Relaxed crystal structures

AlVMoO7 (Pnma), relaxed in r2SCAN+U:
{"group": "Pnma", "cell": {"a": 12.793, "b": 5.372, "c": 8.174}, "sites": [["Al", "4c", 0.1123, 0.25, 0.2344], ["V", "4c", 0.0137, 0.25, 0.5692], ["Mo", "4c", 0.3555, 0.25, 0.454], ["O", "4c", 0.0929, 0.25, 0.7172], ["O", "4c", 0.2467, 0.25, 0.3221], ["O", "4c", 0.4731, 0.25, 0.3423], ["O", "8d", 0.0698, 0.0209, 0.4026], ["O", "8d", 0.1481, 0.0081, 0.0849]]}

Ni3Mo2O8(TeO3) (C2/m), relaxed in r2SCAN+U:
{"group": "C2/m", "cell": {"a": 9.581, "b": 8.772, "c": 10.097, "beta": 103.41}, "sites": [["Ni", "4i", 0.2391, 0, 0.8901], ["Ni", "8j", 0.2379, 0.1755, 0.6322], ["Mo", "4g", 0, 0.2856, 0], ["Mo", "4i", 0.4667, 0, 0.2628], ["Te", "4i", 0.0841, 0, 0.3154], ["O", "4i", 0.1191, 0, 0.692], ["O", "4i", 0.3682, 0, 0.6052], ["O", "4i", 0.3943, 0, 0.0642], ["O", "8j", 0.1157, 0.1633, 0.9429], ["O", "8j", 0.1195, 0.3461, 0.1698], ["O", "8j", 0.1269, 0.3436, 0.6969], ["O", "8j", 0.1349, 0.1657, 0.4325]]}
